Relaxed structures from a DFT study of an adatom of Al on free-standing monolayer 2H-MoTe2

They can include metastable forms and reference structures, such as a clean host or a free molecule. Learned potentials proposed many of the starting structures, and made any amorphous part.

A slab (AlMo36Te72, charge -2, net moment 1 μB), relaxed in HSE06:
109
Lattice="21.0747 0 0 -10.5374 18.2512 0 0 0 20" pbc="T T F"
Te 7.033 2.033 7.347
Te 10.538 2.019 7.335
Te 14.043 2.034 7.345
Te 3.572 2.057 7.259
Te 17.512 2.058 7.272
Te 5.276 5.072 7.345
Te 8.785 5.072 7.326
Te 12.291 5.072 7.328
Te 15.798 5.074 7.345
Te -3.505 8.115 7.335
Te 0 8.132 7.313
Te 3.506 8.113 7.331
Te 7.017 8.116 7.337
Te 10.538 8.109 7.326
Te 14.058 8.117 7.336
Te 8.783 11.146 7.347
Te 12.294 11.146 7.348
Te -5.262 11.159 7.332
Te -1.755 11.154 7.339
Te 1.758 11.152 7.341
Te 5.264 11.158 7.331
Te 10.539 14.128 7.255
Te -3.49 14.183 7.311
Te 0.001 14.194 7.337
Te 3.495 14.184 7.313
Te -1.756 17.229 7.334
Te 1.758 17.229 7.335
Te -1.755 5.067 7.382
Te 1.75 5.058 7.392
Te -7.028 14.205 7.391
Te 7.03 14.206 7.391
Te -5.272 17.236 7.385
Te 5.272 17.238 7.381
Te 0.002 2.045 7.481
Te -8.761 17.225 7.483
Te 8.767 17.226 7.482
Mo 7.061 0.01 9.129
Mo 14.018 0.011 9.129
Mo 5.273 3.044 9.14
Mo 15.8 3.047 9.14
Mo 8.794 3.053 9.119
Mo 12.283 3.051 9.119
Mo 3.539 6.109 9.129
Mo 7.038 6.086 9.119
Mo 10.536 6.085 9.115
Mo 14.038 6.088 9.119
Mo 17.536 6.106 9.13
Mo -0.011 6.173 9.142
Mo -5.254 9.136 9.119
Mo -1.743 9.129 9.123
Mo 1.748 9.124 9.123
Mo 5.252 9.135 9.119
Mo 8.786 9.112 9.119
Mo 12.289 9.111 9.119
Mo 7.015 12.132 9.129
Mo 14.061 12.132 9.13
Mo -3.505 12.175 9.123
Mo 0 12.168 9.121
Mo 3.51 12.175 9.123
Mo 10.538 12.165 9.141
Mo -5.18 15.165 9.142
Mo -1.757 15.197 9.123
Mo 1.76 15.195 9.123
Mo 5.186 15.174 9.142
Mo 0 18.235 9.119
Mo 3.586 0.186 9.165
Mo 17.489 0.175 9.165
Mo 1.957 2.997 9.165
Mo 19.132 3.018 9.166
Mo 8.92 15.055 9.165
Mo 12.157 15.054 9.166
Mo 0.002 -0.001 9.25
Te 7.054 2.036 10.91
Te 10.538 2.021 10.9
Te 14.023 2.037 10.912
Te 0.001 2.157 10.9
Te -1.773 5.106 10.908
Te 1.768 5.098 10.897
Te 5.288 5.089 10.911
Te 8.789 5.074 10.906
Te 12.286 5.075 10.905
Te 15.785 5.09 10.913
Te -3.51 8.125 10.911
Te 3.511 8.123 10.914
Te 7.018 8.115 10.898
Te 10.537 8.104 10.907
Te 14.057 8.116 10.9
Te 0.001 8.151 10.946
Te -5.256 11.149 10.914
Te 5.258 11.148 10.915
Te 8.775 11.127 10.911
Te 12.301 11.126 10.91
Te -1.753 11.155 10.906
Te 1.756 11.154 10.903
Te -7.003 14.17 10.899
Te -3.473 14.173 10.948
Te 0.001 14.191 10.907
Te 3.478 14.174 10.945
Te 7.005 14.171 10.898
Te -8.664 17.171 10.898
Te -5.229 17.233 10.904
Te -1.744 17.228 10.912
Te 1.747 17.228 10.911
Te 5.229 17.234 10.908
Te 8.67 17.171 10.899
Te 3.607 2.077 11.066
Te 17.477 2.078 11.052
Te 10.539 14.088 11.071
Al 0.002 -0.001 12.745

A slab (AlMo36Te72, charge +1), relaxed in HSE06:
109
Lattice="21.0747 0 0 -10.5374 18.2512 0 0 0 20" pbc="T T F"
Te 0.005 2.029 7.185
Te 3.513 2.029 7.174
Te 7.027 2.028 7.162
Te 10.54 2.03 7.172
Te 14.048 2.029 7.188
Te 17.563 2.009 7.24
Te -1.75 5.056 7.188
Te 1.76 5.067 7.171
Te 5.272 5.069 7.159
Te 8.782 5.069 7.161
Te 12.294 5.067 7.171
Te 15.804 5.057 7.186
Te -3.51 8.099 7.174
Te 0.003 8.109 7.165
Te 3.516 8.11 7.164
Te 7.027 8.109 7.159
Te 10.538 8.11 7.162
Te 14.051 8.109 7.165
Te -5.268 11.152 7.166
Te -1.752 11.151 7.167
Te 1.761 11.152 7.164
Te 5.273 11.151 7.171
Te 8.78 11.152 7.174
Te 12.294 11.152 7.163
Te -7.034 14.201 7.176
Te -3.511 14.196 7.166
Te 0.012 14.2 7.175
Te 3.528 14.197 7.188
Te 7.027 14.19 7.184
Te 10.527 14.196 7.185
Te -8.787 17.246 7.184
Te -5.267 17.238 7.164
Te -1.753 17.238 7.166
Te 1.766 17.246 7.186
Te 5.286 17.246 7.24
Te 8.768 17.245 7.247
Mo 7.026 6.083 8.949
Mo 0.023 0.028 8.992
Mo 3.522 -0.001 8.962
Mo 7.026 0.001 8.952
Mo 10.533 0.002 8.962
Mo 14.035 0.024 8.992
Mo -1.724 3.037 8.992
Mo 1.76 3.046 8.97
Mo 5.275 3.046 8.953
Mo 8.78 3.044 8.953
Mo 12.29 3.044 8.97
Mo 15.778 3.042 8.992
Mo 0.01 6.088 8.962
Mo 3.519 6.082 8.953
Mo 10.535 6.084 8.952
Mo 14.045 6.087 8.962
Mo 17.563 6.071 8.971
Mo -1.751 9.121 8.955
Mo 1.759 9.125 8.953
Mo 5.274 9.12 8.953
Mo 8.781 9.119 8.952
Mo 12.294 9.125 8.952
Mo 15.806 9.122 8.955
Mo -3.511 12.167 8.952
Mo 0.007 12.165 8.955
Mo 3.514 12.157 8.962
Mo 7.024 12.163 8.97
Mo 10.543 12.159 8.962
Mo 14.047 12.164 8.955
Mo -5.267 15.213 8.955
Mo -1.754 15.212 8.955
Mo 1.768 15.215 8.971
Mo 5.289 15.183 8.992
Mo 8.768 15.175 8.991
Mo 12.281 15.217 8.97
Mo 17.559 0.002 9.056
Te 3.531 2.032 10.747
Te 7.027 2.029 10.741
Te 10.522 2.032 10.749
Te 5.276 5.072 10.741
Te 8.778 5.072 10.74
Te 12.283 5.081 10.749
Te -3.51 8.114 10.745
Te 0.007 8.118 10.747
Te 3.516 8.109 10.74
Te 7.027 8.105 10.742
Te 10.537 8.11 10.74
Te 14.047 8.118 10.745
Te 1.754 11.145 10.747
Te 5.267 11.135 10.75
Te 8.787 11.136 10.747
Te 12.3 11.144 10.747
Te -5.266 11.153 10.741
Te -1.755 11.153 10.74
Te -7.021 14.193 10.743
Te -3.511 14.194 10.741
Te -0.001 14.193 10.745
Te -5.257 17.236 10.747
Te -1.763 17.236 10.745
Te 0.037 2.047 10.788
Te 14.017 2.047 10.786
Te 17.564 2.093 10.783
Te -1.738 5.09 10.759
Te 1.771 5.081 10.75
Te 15.792 5.092 10.761
Te 3.504 14.17 10.759
Te 7.027 14.154 10.788
Te 10.551 14.168 10.762
Te -8.751 17.239 10.763
Te 1.73 17.239 10.762
Te 5.213 17.203 10.783
Te 8.839 17.204 10.774
Al 7.034 18.245 12.841

A slab (AlMo36Te72, net moment 1 μB), relaxed in HSE06:
109
Lattice="21.0747 0 0 -10.5374 18.2512 0 0 0 20" pbc="T T F"
Te 7.019 2.031 7.239
Te 10.54 2.031 7.23
Te 14.06 2.045 7.245
Te 17.552 2.093 7.205
Te 5.267 5.066 7.237
Te 8.781 5.071 7.226
Te 12.294 5.077 7.223
Te 15.802 5.093 7.233
Te -3.508 8.12 7.225
Te 0.002 8.104 7.235
Te 3.512 8.107 7.229
Te 7.027 8.115 7.231
Te 10.543 8.11 7.221
Te 14.057 8.117 7.222
Te 12.311 11.14 7.234
Te -5.259 11.155 7.224
Te -1.755 11.156 7.228
Te 1.756 11.151 7.234
Te 5.27 11.157 7.231
Te 8.799 11.155 7.242
Te -3.518 14.203 7.238
Te -0.004 14.199 7.232
Te 3.497 14.189 7.215
Te 10.59 14.154 7.202
Te -1.761 17.242 7.231
Te 1.758 17.24 7.234
Te -0.017 1.996 7.312
Te 3.502 2.023 7.261
Te -1.758 5.071 7.257
Te 1.756 5.052 7.253
Te -7.023 14.195 7.255
Te 7.034 14.2 7.277
Te -8.816 17.237 7.316
Te -5.284 17.248 7.252
Te 5.274 17.246 7.275
Te 8.747 17.219 7.372
Mo 7.026 0.003 9.027
Mo 10.531 0.001 9.017
Mo 14.027 0.019 9.027
Mo 5.267 3.045 9.036
Mo 8.782 3.046 9.017
Mo 12.292 3.059 9.016
Mo 15.818 3.084 9.036
Mo -3.521 6.109 9.025
Mo 0.006 6.084 9.034
Mo 3.516 6.085 9.025
Mo 7.027 6.083 9.016
Mo 10.538 6.087 9.012
Mo 14.044 6.099 9.015
Mo -5.261 9.132 9.014
Mo -1.755 9.128 9.018
Mo 1.757 9.12 9.018
Mo 5.263 9.125 9.015
Mo 8.796 9.118 9.015
Mo 12.302 9.112 9.015
Mo -7.006 12.15 9.024
Mo 7.029 12.138 9.025
Mo -3.511 12.167 9.018
Mo -0.004 12.168 9.016
Mo 3.507 12.173 9.02
Mo 10.575 12.159 9.034
Mo -5.267 15.218 9.035
Mo -1.76 15.215 9.019
Mo 1.755 15.203 9.02
Mo 5.204 15.176 9.038
Mo 0.005 0.004 9.132
Mo 3.52 0.015 9.061
Mo 17.495 0.184 9.06
Mo 1.771 3.04 9.059
Mo 19.273 3.052 9.057
Mo 8.911 15.063 9.058
Mo 12.282 15.162 9.056
Te 3.536 2.043 10.849
Te 7.037 2.034 10.811
Te 10.54 2.033 10.801
Te 14.042 2.049 10.806
Te -1.771 5.107 10.818
Te 1.769 5.091 10.825
Te 5.279 5.081 10.812
Te 8.785 5.074 10.802
Te 12.29 5.08 10.803
Te 15.791 5.109 10.815
Te -3.511 8.13 10.811
Te 0.001 8.121 10.811
Te 3.516 8.118 10.808
Te 7.028 8.115 10.798
Te 10.543 8.106 10.805
Te 14.057 8.117 10.805
Te -5.253 11.146 10.812
Te 5.264 11.147 10.807
Te 8.793 11.137 10.806
Te 12.319 11.123 10.812
Te -1.753 11.156 10.805
Te 1.753 11.151 10.802
Te -6.999 14.165 10.82
Te -3.504 14.193 10.81
Te -0.005 14.196 10.804
Te 3.481 14.179 10.837
Te 7.012 14.166 10.802
Te -5.245 17.239 10.828
Te -1.75 17.239 10.809
Te 1.746 17.238 10.807
Te 5.234 17.242 10.807
Te 8.669 17.172 10.779
Te -0.02 2.097 10.854
Te 17.522 2.117 10.904
Te 10.595 14.116 10.904
Te -8.732 17.184 10.853
Al 10.418 18.184 12.798

A slab (AlMo36Te72, charge -1), relaxed in HSE06:
109
Lattice="21.0747 0 0 -10.5374 18.2512 0 0 0 20" pbc="T T F"
Te 6.919 14.139 7.198
Te 7.038 2.034 7.296
Te 10.557 2.028 7.32
Te 14.075 2.008 7.333
Te 0.026 2.069 7.294
Te 3.52 2.054 7.325
Te -1.752 5.045 7.341
Te 15.806 5.045 7.334
Te 1.761 5.088 7.302
Te 5.277 5.085 7.305
Te 8.791 5.08 7.299
Te 12.3 5.068 7.306
Te -3.521 8.094 7.307
Te -0.013 8.108 7.305
Te 3.499 8.112 7.294
Te 7.021 8.121 7.289
Te 10.532 8.138 7.321
Te 14.043 8.116 7.301
Te -1.767 11.14 7.3
Te 1.731 11.136 7.29
Te 5.248 11.144 7.339
Te -5.287 11.158 7.327
Te 8.759 11.185 7.31
Te 12.271 11.188 7.294
Te -7.009 14.201 7.28
Te -3.502 14.186 7.294
Te -0.001 14.186 7.319
Te 3.48 14.17 7.316
Te -5.245 17.229 7.323
Te -1.739 17.235 7.303
Te 1.782 17.236 7.318
Te -8.731 17.271 7.307
Te 17.585 1.975 7.373
Te 5.324 17.192 7.426
Te 10.481 14.303 7.453
Te 8.86 17.211 7.475
Mo 3.549 0.02 9.101
Mo 7.058 0.012 9.088
Mo 14.034 0.004 9.132
Mo 0.176 0.143 9.134
Mo -1.713 3.017 9.132
Mo 12.315 3.048 9.106
Mo 15.804 3.023 9.133
Mo 1.748 3.092 9.11
Mo 5.296 3.06 9.088
Mo 8.785 3.052 9.087
Mo 0.014 6.095 9.099
Mo 3.509 6.099 9.089
Mo 7.039 6.104 9.084
Mo 10.544 6.085 9.088
Mo 14.039 6.091 9.098
Mo 17.558 6.078 9.109
Mo -1.771 9.118 9.092
Mo 1.743 9.125 9.089
Mo 5.255 9.089 9.089
Mo 8.745 9.146 9.09
Mo 15.8 9.107 9.093
Mo 12.308 9.157 9.09
Mo -0.01 12.14 9.092
Mo 3.448 12.145 9.099
Mo 10.526 12.14 9.101
Mo -3.501 12.171 9.09
Mo 6.999 12.21 9.111
Mo 14.019 12.197 9.095
Mo 5.263 15.052 9.129
Mo 8.429 15.076 9.14
Mo -5.247 15.167 9.094
Mo -1.762 15.205 9.091
Mo 1.748 15.211 9.108
Mo -8.632 15.289 9.115
Mo 0.013 18.239 9.097
Mo 17.601 0.02 9.21
Te 10.509 14.263 10.786
Te 8.942 17.156 10.819
Te 7.039 2.035 10.877
Te 10.538 2.031 10.871
Te 14.038 2.028 10.92
Te 3.54 2.059 10.872
Te -1.739 5.083 10.884
Te 1.773 5.104 10.895
Te 5.282 5.087 10.867
Te 8.787 5.081 10.872
Te 12.288 5.082 10.887
Te 15.791 5.083 10.89
Te -3.521 8.11 10.888
Te -0.009 8.118 10.88
Te 3.5 8.111 10.882
Te 7.02 8.116 10.885
Te 10.531 8.136 10.856
Te 14.039 8.125 10.884
Te -1.769 11.142 10.882
Te 1.724 11.128 10.895
Te 5.239 11.126 10.858
Te -5.283 11.158 10.858
Te 8.766 11.166 10.89
Te 12.277 11.177 10.895
Te 3.455 14.144 10.907
Te -6.989 14.191 10.923
Te -3.499 14.184 10.888
Te -0.015 14.179 10.875
Te 5.237 17.144 10.891
Te -5.23 17.229 10.864
Te -1.749 17.234 10.879
Te 1.741 17.229 10.905
Te -8.687 17.272 10.927
Te 0.057 2.093 10.965
Te 17.584 2.085 10.952
Te 6.908 14.1 11.064
Al 7.153 18.108 12.802

A slab (AlMo36Te72, charge -1, net moment 2 μB), relaxed in HSE06:
109
Lattice="21.0747 0 0 -10.5374 18.2512 0 0 0 20" pbc="T T F"
Te 17.493 2.067 7.223
Te 3.557 1.999 7.277
Te 7.034 2.022 7.295
Te 10.532 2.024 7.284
Te 14.031 2.039 7.299
Te -1.762 5.076 7.342
Te 1.747 5.057 7.341
Te 5.266 5.052 7.305
Te 8.776 5.07 7.282
Te 12.281 5.077 7.277
Te 15.788 5.081 7.299
Te -3.513 8.121 7.287
Te -0.005 8.135 7.272
Te 3.503 8.108 7.292
Te 7.018 8.115 7.292
Te 10.535 8.115 7.28
Te 14.052 8.118 7.285
Te 12.304 11.149 7.294
Te -5.268 11.161 7.284
Te -1.763 11.16 7.29
Te 1.753 11.156 7.292
Te 5.267 11.163 7.291
Te 8.795 11.164 7.304
Te -7.034 14.205 7.321
Te -3.523 14.202 7.292
Te -0.009 14.199 7.289
Te 3.491 14.19 7.271
Te 7.032 14.211 7.339
Te 10.585 14.171 7.275
Te -5.282 17.241 7.322
Te -1.763 17.234 7.285
Te 1.748 17.234 7.287
Te 5.259 17.24 7.339
Te -0.021 2.061 7.442
Te 8.742 17.24 7.441
Te -8.827 17.264 7.387
Mo 3.53 0.026 9.125
Mo 14.004 0.016 9.084
Mo 17.47 0.188 9.123
Mo 1.93 3.005 9.128
Mo 5.288 3.012 9.099
Mo 8.786 3.043 9.072
Mo 19.108 3.025 9.123
Mo 12.271 3.058 9.071
Mo 15.785 3.055 9.095
Mo 3.53 6.095 9.087
Mo 7.029 6.079 9.073
Mo 10.531 6.088 9.066
Mo 14.025 6.095 9.071
Mo 17.525 6.117 9.085
Mo -0.003 6.172 9.1
Mo -5.267 9.14 9.072
Mo -1.754 9.137 9.078
Mo 1.741 9.13 9.078
Mo 5.255 9.134 9.073
Mo 8.788 9.124 9.072
Mo 12.295 9.121 9.071
Mo 7.024 12.147 9.085
Mo -7.016 12.156 9.085
Mo -3.519 12.175 9.076
Mo -0.009 12.174 9.073
Mo 3.502 12.179 9.077
Mo 10.573 12.166 9.096
Mo 8.901 15.078 9.126
Mo -5.265 15.207 9.097
Mo -1.765 15.212 9.076
Mo 1.748 15.202 9.076
Mo 5.193 15.17 9.098
Mo 12.279 15.181 9.124
Mo -3.499 18.249 9.086
Mo -0.011 18.244 9.072
Mo 21.069 0.003 9.209
Te 7.058 2.025 10.874
Te 10.533 2.026 10.858
Te 14.009 2.043 10.866
Te -0.027 2.167 10.853
Te -1.782 5.117 10.862
Te 1.766 5.1 10.868
Te 5.282 5.07 10.865
Te 8.783 5.073 10.858
Te 12.276 5.08 10.86
Te 15.773 5.098 10.867
Te -3.519 8.132 10.868
Te 3.509 8.122 10.865
Te 7.02 8.115 10.851
Te 10.536 8.109 10.858
Te 14.05 8.117 10.857
Te -0.006 8.157 10.899
Te 8.788 11.143 10.863
Te 12.312 11.127 10.873
Te -5.26 11.151 10.869
Te -1.761 11.163 10.861
Te 1.749 11.159 10.859
Te 5.259 11.153 10.864
Te -7.006 14.172 10.881
Te -3.505 14.192 10.873
Te -0.009 14.196 10.861
Te 3.472 14.179 10.896
Te 7.005 14.173 10.865
Te -8.727 17.206 10.927
Te -5.239 17.232 10.882
Te -1.749 17.232 10.869
Te 1.735 17.233 10.866
Te 5.215 17.236 10.863
Te 8.647 17.19 10.852
Te 3.597 2.016 10.966
Te 17.456 2.088 11.014
Te 10.589 14.127 10.964
Al 20.95 0.073 12.777

A slab (AlMo36Te72, charge -2, net moment 1 μB), relaxed in HSE06:
109
Lattice="21.0747 0 0 -10.5374 18.2512 0 0 0 20" pbc="T T F"
Te 10.535 14.089 7.224
Te 6.998 2.038 7.343
Te 10.539 2.023 7.331
Te 14.082 2.034 7.344
Te 0.002 2.081 7.338
Te 3.493 2.106 7.299
Te 17.587 2.1 7.299
Te 5.267 5.092 7.325
Te 8.779 5.067 7.317
Te 12.299 5.066 7.317
Te 15.809 5.091 7.325
Te -3.508 8.129 7.313
Te -0.003 8.125 7.318
Te 3.501 8.126 7.311
Te 7.014 8.112 7.318
Te 10.538 8.097 7.313
Te 14.059 8.114 7.319
Te 5.247 11.148 7.316
Te 8.769 11.127 7.332
Te 12.297 11.131 7.334
Te -5.257 11.156 7.318
Te -1.754 11.157 7.32
Te 1.747 11.155 7.318
Te -3.491 14.185 7.299
Te -0.001 14.202 7.328
Te 3.488 14.182 7.3
Te 7.001 14.163 7.339
Te -1.767 17.239 7.324
Te 1.769 17.238 7.322
Te -1.758 5.094 7.353
Te 1.755 5.096 7.351
Te -7.018 14.182 7.356
Te -5.311 17.24 7.381
Te 5.317 17.233 7.383
Te -8.8 17.209 7.498
Te 8.812 17.191 7.502
Mo 7.038 0.009 9.117
Mo 14.041 0.002 9.117
Mo 17.533 0.202 9.149
Mo 12.303 3.049 9.108
Mo 5.237 3.087 9.127
Mo 8.776 3.051 9.107
Mo 15.843 3.085 9.127
Mo -3.527 6.124 9.115
Mo -0.002 6.125 9.124
Mo 3.524 6.124 9.114
Mo 7.028 6.09 9.105
Mo 10.538 6.075 9.102
Mo 14.049 6.09 9.106
Mo -5.253 9.131 9.105
Mo -1.754 9.133 9.108
Mo 1.749 9.132 9.107
Mo 5.247 9.125 9.103
Mo 8.778 9.093 9.103
Mo 12.294 9.096 9.104
Mo -7.004 12.128 9.115
Mo 6.991 12.118 9.112
Mo 10.53 12.133 9.12
Mo -3.497 12.172 9.109
Mo -0.002 12.165 9.106
Mo 3.489 12.167 9.108
Mo 8.876 14.932 9.141
Mo 12.164 14.961 9.144
Mo -5.194 15.149 9.127
Mo 5.2 15.137 9.125
Mo -1.762 15.207 9.11
Mo 1.76 15.206 9.11
Mo 0.002 18.237 9.108
Mo 0.003 0.214 9.213
Mo 3.549 0.207 9.151
Mo -1.764 3.079 9.151
Mo 1.767 3.082 9.15
Te 8.743 17.14 10.804
Te -8.732 17.157 10.815
Te 7.016 2.041 10.89
Te 10.539 2.024 10.883
Te 14.063 2.037 10.889
Te -1.772 5.133 10.905
Te 1.77 5.135 10.905
Te 5.277 5.11 10.904
Te 8.782 5.071 10.891
Te 12.295 5.07 10.891
Te 15.798 5.107 10.906
Te -3.512 8.139 10.904
Te -0.002 8.142 10.908
Te 3.506 8.137 10.903
Te 7.015 8.113 10.888
Te 10.537 8.095 10.891
Te 14.057 8.115 10.889
Te -5.252 11.148 10.899
Te 5.242 11.139 10.898
Te 8.763 11.11 10.89
Te 12.302 11.115 10.89
Te -1.752 11.157 10.895
Te 1.745 11.155 10.895
Te 6.981 14.133 10.913
Te -6.997 14.152 10.901
Te -3.476 14.175 10.932
Te -0.001 14.198 10.888
Te 3.474 14.172 10.928
Te -5.271 17.235 10.881
Te -1.756 17.237 10.898
Te 1.759 17.235 10.899
Te 5.277 17.227 10.877
Te 3.522 2.129 10.995
Te 17.557 2.121 10.995
Te 0.001 2.195 11.033
Te 10.534 14.051 11.055
Al 10.527 18.085 12.776

A slab (AlMo36Te72, charge -2, net moment 1 μB), relaxed in HSE06:
109
Lattice="21.0747 0 0 -10.5374 18.2512 0 0 0 20" pbc="T T F"
Te 17.478 2.074 7.193
Te 3.567 1.986 7.294
Te 7.038 2.019 7.337
Te 10.539 2.019 7.326
Te 14.035 2.036 7.337
Te 5.263 5.051 7.34
Te 8.778 5.068 7.321
Te 12.282 5.074 7.318
Te 15.79 5.074 7.339
Te -3.508 8.117 7.324
Te 3.498 8.11 7.326
Te 7.015 8.116 7.337
Te 10.535 8.112 7.32
Te 14.056 8.112 7.326
Te -0.007 8.158 7.283
Te 12.306 11.144 7.338
Te -5.262 11.152 7.319
Te -1.765 11.16 7.327
Te 1.749 11.155 7.332
Te 5.262 11.166 7.326
Te 8.792 11.166 7.34
Te -3.517 14.195 7.328
Te -0.013 14.196 7.327
Te 3.465 14.174 7.28
Te 10.601 14.164 7.289
Te -1.753 17.229 7.319
Te 1.754 17.227 7.325
Te 1.735 5.045 7.392
Te -1.755 5.062 7.399
Te -7.018 14.191 7.351
Te 7.036 14.228 7.396
Te -8.801 17.245 7.409
Te -5.265 17.232 7.351
Te 5.279 17.238 7.401
Te -0.032 2.062 7.467
Te 8.737 17.243 7.467
Mo 13.999 0.018 9.119
Mo 5.279 3.009 9.13
Mo 8.793 3.043 9.111
Mo 15.806 3.038 9.13
Mo 12.276 3.058 9.111
Mo 3.532 6.1 9.119
Mo 7.028 6.072 9.11
Mo 10.531 6.086 9.107
Mo 14.025 6.089 9.111
Mo 17.521 6.118 9.12
Mo -0.002 6.231 9.129
Mo -5.26 9.138 9.111
Mo -1.747 9.138 9.114
Mo 1.734 9.13 9.113
Mo 5.246 9.138 9.11
Mo 8.792 9.126 9.11
Mo 12.296 9.111 9.111
Mo -7.001 12.148 9.12
Mo 7.02 12.14 9.119
Mo -3.519 12.17 9.113
Mo -0.014 12.173 9.111
Mo 3.496 12.182 9.113
Mo 10.568 12.173 9.13
Mo 5.13 15.133 9.129
Mo -5.256 15.2 9.13
Mo -1.765 15.21 9.113
Mo 1.748 15.19 9.114
Mo -3.486 18.239 9.12
Mo -0.008 18.235 9.111
Mo 3.56 0.026 9.152
Mo 17.487 0.278 9.151
Mo 1.945 2.961 9.153
Mo 19.035 2.973 9.151
Mo 8.954 15.084 9.153
Mo 12.293 15.149 9.151
Mo -10.516 18.239 9.212
Te 7.056 2.022 10.902
Te 10.539 2.02 10.894
Te 14.018 2.038 10.902
Te -0.037 2.15 10.862
Te -1.77 5.097 10.867
Te 1.752 5.081 10.874
Te 5.274 5.066 10.898
Te 8.782 5.07 10.897
Te 12.279 5.076 10.9
Te 15.779 5.088 10.9
Te -3.512 8.126 10.904
Te 3.502 8.12 10.901
Te 7.016 8.115 10.882
Te 10.535 8.108 10.897
Te 14.055 8.112 10.894
Te -5.255 11.144 10.91
Te 8.785 11.149 10.898
Te 12.313 11.127 10.901
Te -1.763 11.162 10.898
Te 1.747 11.157 10.892
Te 5.256 11.157 10.9
Te -6.996 14.164 10.915
Te -3.503 14.188 10.909
Te -0.013 14.194 10.898
Te 7.012 14.195 10.871
Te -8.721 17.199 10.947
Te -5.23 17.225 10.915
Te -1.743 17.227 10.909
Te 1.744 17.226 10.903
Te 5.241 17.233 10.864
Te 8.659 17.204 10.861
Te 3.602 2.001 11.004
Te -0.007 8.174 10.954
Te 10.605 14.127 11.008
Te 3.45 14.165 10.957
Te 17.45 2.09 11.103
Al 20.944 0.076 12.807

A slab (AlMo36Te72, charge +1), relaxed in rev-vdW-DF2:
109
Lattice="21.2289 0 0 -10.6145 18.3848 0 0 0 20" pbc="T T F"
Te 3.538 2.046 7.149
Te 7.077 2.044 7.138
Te 10.616 2.046 7.149
Te 1.772 5.105 7.148
Te 5.309 5.107 7.136
Te 8.844 5.108 7.136
Te 12.382 5.105 7.148
Te 0.002 8.169 7.141
Te 3.54 8.17 7.139
Te 7.077 8.169 7.136
Te 10.613 8.17 7.139
Te 14.152 8.169 7.141
Te -5.308 11.234 7.143
Te -1.767 11.234 7.143
Te 1.772 11.234 7.141
Te 5.311 11.234 7.148
Te 8.843 11.234 7.149
Te 12.382 11.234 7.141
Te -3.538 14.301 7.143
Te -5.307 17.366 7.141
Te -1.768 17.365 7.141
Te 0.005 2.045 7.159
Te 14.149 2.045 7.159
Te 17.691 2.026 7.216
Te -1.764 5.096 7.161
Te 15.918 5.096 7.161
Te -3.537 8.16 7.152
Te -7.085 14.304 7.152
Te 0.01 14.305 7.152
Te 3.55 14.3 7.162
Te 7.077 14.294 7.158
Te 10.604 14.3 7.161
Te -8.852 17.372 7.161
Te 1.777 17.372 7.161
Te 5.322 17.372 7.216
Te 8.832 17.371 7.217
Mo 7.077 6.128 8.948
Mo 0.019 0.029 8.988
Mo 3.546 0.003 8.96
Mo 7.077 0.002 8.952
Mo 10.608 0.003 8.96
Mo 14.135 0.029 8.988
Mo -1.734 3.064 8.987
Mo 1.773 3.066 8.969
Mo 5.312 3.069 8.952
Mo 8.842 3.069 8.952
Mo 12.38 3.066 8.969
Mo 15.888 3.064 8.988
Mo 0.008 6.133 8.961
Mo 3.544 6.128 8.952
Mo 10.609 6.128 8.952
Mo 14.146 6.133 8.96
Mo 17.691 6.115 8.969
Mo -1.765 9.189 8.954
Mo 1.772 9.191 8.952
Mo 5.311 9.187 8.952
Mo 8.843 9.186 8.952
Mo 12.382 9.191 8.952
Mo 15.919 9.189 8.954
Mo 3.538 12.247 8.961
Mo 10.616 12.248 8.961
Mo -3.538 12.256 8.952
Mo 0.005 12.254 8.954
Mo 7.076 12.252 8.969
Mo 14.149 12.254 8.954
Mo -5.307 15.325 8.954
Mo -1.768 15.325 8.954
Mo 1.781 15.327 8.969
Mo 5.325 15.29 8.988
Mo 8.829 15.289 8.987
Mo 12.372 15.327 8.969
Mo 17.691 0 9.053
Te 3.555 2.048 10.77
Te 7.077 2.045 10.763
Te 10.599 2.048 10.77
Te 0.034 2.062 10.809
Te 14.119 2.062 10.809
Te 17.692 2.112 10.797
Te -1.752 5.128 10.782
Te 1.783 5.118 10.77
Te 5.313 5.109 10.763
Te 8.841 5.109 10.763
Te 12.371 5.118 10.77
Te 15.906 5.128 10.782
Te -3.538 8.174 10.766
Te 0.006 8.178 10.768
Te 3.541 8.169 10.763
Te 7.077 8.165 10.764
Te 10.613 8.169 10.763
Te 14.148 8.178 10.768
Te -5.306 11.235 10.763
Te -1.769 11.235 10.763
Te 1.766 11.227 10.768
Te 5.304 11.218 10.77
Te 8.849 11.218 10.77
Te 12.388 11.227 10.768
Te -7.073 14.297 10.766
Te -3.538 14.299 10.763
Te -0.002 14.297 10.766
Te 3.528 14.274 10.781
Te 7.077 14.26 10.809
Te 10.626 14.274 10.782
Te 5.247 17.328 10.797
Te 8.906 17.328 10.795
Te -8.817 17.366 10.782
Te -5.298 17.364 10.768
Te -1.777 17.364 10.768
Te 1.742 17.367 10.782
Al 17.691 0 12.864
